Relaxed structures: Fm-3m Pd(100) on Fm-3m Yb(111)

5 cells of Pd(100) on 3 of Yb(111), with [001] along [10-1]; the film is strained by +0.9% and −2.9% in the plane and +1.8% along its normal. The learned potential PET-MAD placed the film on the substrate, for up to three pairs of terminations. DFT then relaxed up to 6 Å on each side of the interface, with the rest of the substrate held and the rest of the film rigid, and the same atoms of each slab alone.

The interface (Pd30Yb12), relaxed in r2SCAN+rVV10:
42
Lattice="3.7827 0 0 -1.8913 9.8277 0 0 0 35.84" pbc="T T F"
Yb -0.001 0.013 7.079
Yb 1.89 3.289 7.079
Yb -0.001 6.565 7.079
Yb 1.893 1.096 10.239
Yb 0.002 4.372 10.239
Yb 1.893 7.648 10.239
Yb 0.072 2.185 13.242
Yb -0.068 8.759 13.225
Yb 1.733 5.478 13.361
Yb 3.267 0.13 16.419
Yb -0.532 7.078 16.451
Yb 3.048 3.614 16.566
Pd -0.593 9.486 18.441
Pd 1.296 7.544 18.456
Pd 3.152 1.661 18.599
Pd 1.242 3.599 18.593
Pd -0.629 5.536 18.615
Pd -0.614 7.551 20.542
Pd 1.276 9.479 20.536
Pd 1.265 1.609 20.583
Pd -0.632 3.595 20.628
Pd 1.267 5.587 20.59
Pd 3.158 1.614 22.572
Pd 1.264 3.597 22.582
Pd -0.625 5.581 22.572
Pd 1.27 7.54 22.561
Pd -0.622 9.486 22.56
Pd 1.267 1.632 24.541
Pd -0.625 3.597 24.541
Pd 1.267 5.563 24.541
Pd -0.625 7.528 24.541
Pd 1.267 9.494 24.541
Pd 3.155 1.625 26.51
Pd 1.263 3.591 26.51
Pd -0.628 5.556 26.51
Pd 1.263 7.522 26.51
Pd -0.628 9.488 26.51
Pd 1.262 1.626 28.469
Pd -0.629 3.591 28.469
Pd 1.262 5.557 28.469
Pd -0.629 7.522 28.469
Pd 1.262 9.488 28.469

The strained slab of Fm-3m Pd(100) alone (Pd30), relaxed in r2SCAN+rVV10:
30
Lattice="3.7827 0 0 -1.8913 9.8277 0 0 0 23.04" pbc="T T F"
Pd 3.128 1.619 6.615
Pd 1.236 3.586 6.614
Pd -0.656 5.553 6.612
Pd 1.235 7.522 6.613
Pd -0.656 9.485 6.616
Pd 1.237 1.622 8.569
Pd -0.655 3.589 8.567
Pd 1.236 5.553 8.566
Pd -0.656 7.518 8.568
Pd 1.236 9.484 8.572
Pd 3.127 1.623 10.536
Pd 1.236 3.588 10.535
Pd -0.655 5.553 10.535
Pd 1.237 7.517 10.535
Pd -0.655 9.483 10.538
Pd 1.237 1.621 12.5
Pd -0.654 3.587 12.5
Pd 1.237 5.552 12.5
Pd -0.654 7.518 12.5
Pd 1.237 9.483 12.5
Pd 3.125 1.615 14.469
Pd 1.234 3.58 14.469
Pd -0.658 5.546 14.469
Pd 1.234 7.511 14.469
Pd -0.658 9.477 14.469
Pd 1.233 1.615 16.428
Pd -0.659 3.58 16.428
Pd 1.233 5.546 16.428
Pd -0.659 7.512 16.428
Pd 1.233 9.477 16.428
